Relaxed structures: P-4m2 InGaP2(100) [zincblende (110)] on I-42d CuGaSe2(110)

2 cells of InGaP2(100) on 1 of CuGaSe2(110), with [01-1] along [1-11]; the film is strained by −0.7% and −3.3% in the plane and +1.8% along its normal. The learned potential PET-MAD placed the film on the substrate, for up to three pairs of terminations. DFT then relaxed up to 6 Å on each side of the interface, with the rest of the substrate held and the rest of the film rigid, and the same atoms of each slab alone.

The interface (12 Cu, 24 Ga, 12 In, 24 P and 24 Se atoms), relaxed in r2SCAN+rVV10:
96
Lattice="6.7912 0 0 -2.1829 6.4309 0 0 0 60.48" pbc="T T F"
Se 3.39 2.473 6.987
Se -1.146 5.7 7.329
Ga 3.076 0.388 7.907
Cu 5.298 3.41 7.932
Cu 2.5 3.028 9.129
Ga 6.724 0.004 9.326
Se 0.098 2.423 9.341
Se 2.306 5.522 9.337
Se 3.437 2.401 11.273
Ga -1.067 3.226 11.297
Se -1.071 5.647 11.317
Cu 1.205 6.423 11.282
Cu 0 0 13.276
Se 0.021 2.399 13.291
Ga 2.304 3.215 13.276
Se 2.343 5.639 13.26
Se -1.07 5.615 15.238
Ga 3.396 0 15.253
Se 3.435 2.424 15.269
Cu -1.091 3.215 15.253
Ga 0 0 17.231
Se 0.039 2.424 17.216
Cu 2.304 3.215 17.231
Se 2.326 5.615 17.247
Cu 3.396 0 19.209
Se 3.417 2.399 19.194
Ga -1.091 3.215 19.209
Se -1.052 5.639 19.224
Cu 0 0 21.187
Se 0.021 2.399 21.202
Ga 2.304 3.215 21.187
Se 2.343 5.639 21.172
Se -1.07 5.615 23.15
Ga 3.396 0 23.165
Se 3.435 2.424 23.18
Cu -1.091 3.215 23.165
Se 0.032 2.423 25.141
Cu 2.295 3.22 25.132
Ga 4.596 6.425 25.129
Se 2.315 5.614 25.159
Se 3.395 2.388 27.091
Ga 5.664 3.227 27.114
Se -1.059 5.643 27.109
Cu 1.212 6.417 27.136
Se 0.058 2.349 29.098
Ga 2.388 3.231 29.135
Se 2.339 5.632 29.089
Cu 4.633 6.345 29.134
P -1.045 5.599 30.886
P 3.501 2.315 30.966
Ga 5.668 3.295 31.145
Ga 1.141 6.36 31.119
In 2.3 3.192 33.03
In -2.149 6.372 32.991
P -0.089 2.447 33.082
P 2.232 5.69 33.094
P 3.498 2.327 35.068
Ga 5.694 3.193 35.096
P -0.991 5.546 35.073
Ga 1.203 6.4 35.099
P -0.087 2.466 37.111
In 2.306 3.182 37.115
P 2.217 5.681 37.111
In 4.61 6.398 37.115
P 3.504 2.314 39.142
Ga 5.692 3.181 39.139
P -0.984 5.53 39.142
Ga 1.205 6.396 39.139
P -0.087 2.466 41.167
In 2.306 3.182 41.17
P 2.217 5.681 41.167
In 4.61 6.398 41.17
P 3.504 2.314 43.198
Ga 5.692 3.181 43.195
P -0.984 5.53 43.198
Ga 1.205 6.396 43.195
P -0.087 2.466 45.223
In 2.306 3.182 45.226
P 2.217 5.681 45.223
In 4.61 6.398 45.226
P 3.504 2.314 47.254
Ga 5.692 3.181 47.25
P -0.984 5.53 47.254
Ga 1.205 6.396 47.25
P -0.109 2.473 49.285
In 2.291 3.186 49.255
P 2.195 5.688 49.285
In 4.595 6.402 49.255
P 3.492 2.328 51.309
Ga 5.692 3.185 51.35
P -0.995 5.543 51.309
Ga 1.205 6.401 51.35
In 6.466 0.193 52.954
In 1.979 3.409 52.954
P -0.28 2.596 53.513
P 2.024 5.811 53.513

The strained slab of P-4m2 InGaP2(100) [zincblende (110)] alone (12 Ga, 12 In and 24 P atoms), relaxed in r2SCAN+rVV10:
48
Lattice="6.7912 0 0 -2.1829 6.4309 0 0 0 35.84" pbc="T T F"
P 3.399 2.393 6.521
P -1.088 5.609 6.521
Ga 3.081 0.188 7.251
Ga 5.385 3.403 7.251
In 2.318 3.169 8.711
In 4.622 6.384 8.711
P -0.08 2.454 8.915
P 2.224 5.669 8.915
P 3.472 2.341 10.836
P -1.015 5.556 10.836
Ga 5.674 3.196 10.916
Ga 1.187 6.411 10.916
P -0.093 2.465 12.904
In 2.299 3.181 12.907
P 2.211 5.68 12.904
In 4.603 6.396 12.907
P 3.497 2.313 14.935
Ga 5.686 3.179 14.932
P -0.99 5.528 14.935
Ga 1.199 6.395 14.932
P -0.093 2.465 16.959
In 2.299 3.181 16.963
P 2.211 5.68 16.959
In 4.603 6.396 16.963
P 3.497 2.313 18.99
Ga 5.686 3.179 18.987
P -0.99 5.528 18.99
Ga 1.199 6.395 18.987
P -0.093 2.465 21.015
In 2.299 3.181 21.018
P 2.211 5.68 21.015
In 4.603 6.396 21.018
P 3.497 2.313 23.046
Ga 5.686 3.179 23.043
P -0.99 5.528 23.046
Ga 1.199 6.395 23.043
In 2.284 3.185 25.047
In 4.588 6.4 25.047
P -0.116 2.471 25.078
P 2.188 5.687 25.078
P 3.486 2.326 27.101
Ga 5.686 3.184 27.142
P -1.001 5.542 27.101
Ga 1.199 6.399 27.142
In 6.46 0.192 28.746
In 1.973 3.407 28.746
P -0.286 2.594 29.305
P 2.018 5.81 29.305

The interface (12 Cu, 24 Ga, 12 In, 24 P and 24 Se atoms), relaxed in r2SCAN+rVV10:
96
Lattice="6.7912 0 0 -2.1829 6.4309 0 0 0 60.48" pbc="T T F"
Se 3.39 2.473 6.874
Se -1.146 5.7 7.215
Ga 3.076 0.388 7.794
Cu 5.298 3.41 7.819
Cu 2.5 3.028 9.015
Ga 6.724 0.004 9.213
Se 0.098 2.423 9.228
Se 2.306 5.522 9.224
Se 3.437 2.401 11.159
Ga -1.067 3.226 11.183
Se -1.071 5.647 11.203
Cu 1.205 6.423 11.169
Se 2.343 5.639 13.147
Cu 0 0 13.162
Se 0.021 2.399 13.177
Ga 2.304 3.215 13.162
Ga 3.396 0 15.14
Cu -1.091 3.215 15.14
Se -1.07 5.615 15.125
Se 3.435 2.424 15.155
Ga 0 0 17.118
Se 0.039 2.424 17.102
Cu 2.304 3.215 17.118
Se 2.326 5.615 17.133
Cu 3.396 0 19.096
Se 3.417 2.399 19.08
Ga -1.091 3.215 19.096
Se -1.052 5.639 19.111
Cu 0 0 21.074
Se 0.021 2.399 21.089
Ga 2.304 3.215 21.074
Se 2.343 5.639 21.058
Se -1.07 5.615 23.036
Ga 3.396 0 23.051
Se 3.435 2.424 23.067
Cu -1.091 3.215 23.051
Ga 6.787 0.001 25.024
Se 0.05 2.425 25.007
Se 2.334 5.596 25.016
Cu 2.327 3.189 25.058
Cu 1.191 6.426 26.932
Se 3.425 2.388 27.039
Ga 5.684 3.239 26.965
Se -1.062 5.651 27.024
Se 0.106 2.338 28.889
Se 2.358 5.628 28.853
Ga 2.401 3.255 29.084
Cu 4.637 6.332 29.092
P -1.188 5.744 30.994
P 3.358 2.453 31.053
In -1.072 3.293 31.102
In 1.19 6.371 31.068
P 0.171 2.306 33.038
P 2.487 5.546 33.044
Ga -2.093 6.375 33.05
Ga 2.346 3.202 33.077
P 3.37 2.459 35.075
In -1.028 3.18 35.07
P -1.117 5.675 35.087
In 1.274 6.393 35.071
P 0.171 2.319 37.097
Ga 2.36 3.185 37.094
P 2.475 5.534 37.097
Ga -2.127 6.401 37.094
P 3.372 2.471 39.122
In -1.027 3.187 39.125
P -1.115 5.686 39.122
In 1.277 6.402 39.125
Ga 2.36 3.185 41.149
Ga -2.127 6.401 41.149
P 0.171 2.319 41.153
P 2.475 5.534 41.153
P 3.372 2.471 43.177
In -1.027 3.187 43.18
P -1.115 5.686 43.177
In 1.277 6.402 43.18
P 0.171 2.319 45.208
Ga 2.36 3.185 45.205
P 2.475 5.534 45.208
Ga -2.127 6.401 45.205
P 3.372 2.471 47.233
In -1.027 3.187 47.236
P -1.115 5.686 47.233
In 1.277 6.402 47.236
Ga 2.348 3.204 49.22
Ga -2.139 6.42 49.22
P 0.15 2.345 49.295
P 2.454 5.561 49.295
P 3.383 2.464 51.221
P -1.105 5.679 51.221
In -1.013 3.181 51.415
In 1.291 6.396 51.415
Ga 6.556 0.188 52.894
Ga 2.069 3.403 52.894
P 0.075 2.4 53.607
P 2.379 5.616 53.607

The strained slab of P-4m2 InGaP2(100) [zincblende (110)] alone (12 Ga, 12 In and 24 P atoms), relaxed in r2SCAN+rVV10:
48
Lattice="6.7912 0 0 -2.1829 6.4309 0 0 0 35.84" pbc="T T F"
P 3.181 2.597 6.534
P -1.306 5.813 6.534
In 3.143 0.191 7.081
In 5.447 3.407 7.081
P 0.165 2.325 8.733
Ga 2.372 3.177 8.686
P 2.469 5.541 8.733
Ga -2.115 6.393 8.687
P 3.351 2.476 10.759
In -1.039 3.188 10.784
P -1.136 5.691 10.759
In 1.265 6.404 10.784
P 0.171 2.319 12.797
Ga 2.36 3.185 12.794
P 2.475 5.534 12.797
Ga -2.127 6.401 12.794
P 3.372 2.471 14.822
In -1.027 3.187 14.825
P -1.115 5.686 14.822
In 1.277 6.402 14.825
Ga 2.36 3.185 16.849
Ga -2.127 6.401 16.849
P 0.171 2.319 16.852
P 2.475 5.534 16.852
P 3.372 2.471 18.877
In -1.027 3.187 18.88
P -1.115 5.686 18.877
In 1.277 6.402 18.88
P 0.171 2.319 20.908
Ga 2.36 3.185 20.905
P 2.475 5.534 20.908
Ga -2.127 6.401 20.905
P 3.372 2.471 22.933
In -1.027 3.187 22.936
P -1.115 5.686 22.933
In 1.277 6.402 22.936
Ga 2.348 3.204 24.92
Ga -2.139 6.42 24.92
P 0.15 2.345 24.995
P 2.454 5.561 24.995
P 3.383 2.464 26.92
P -1.105 5.679 26.92
In -1.013 3.181 27.115
In 1.291 6.396 27.115
Ga 6.556 0.188 28.594
Ga 2.069 3.403 28.594
P 0.075 2.4 29.306
P 2.379 5.616 29.306
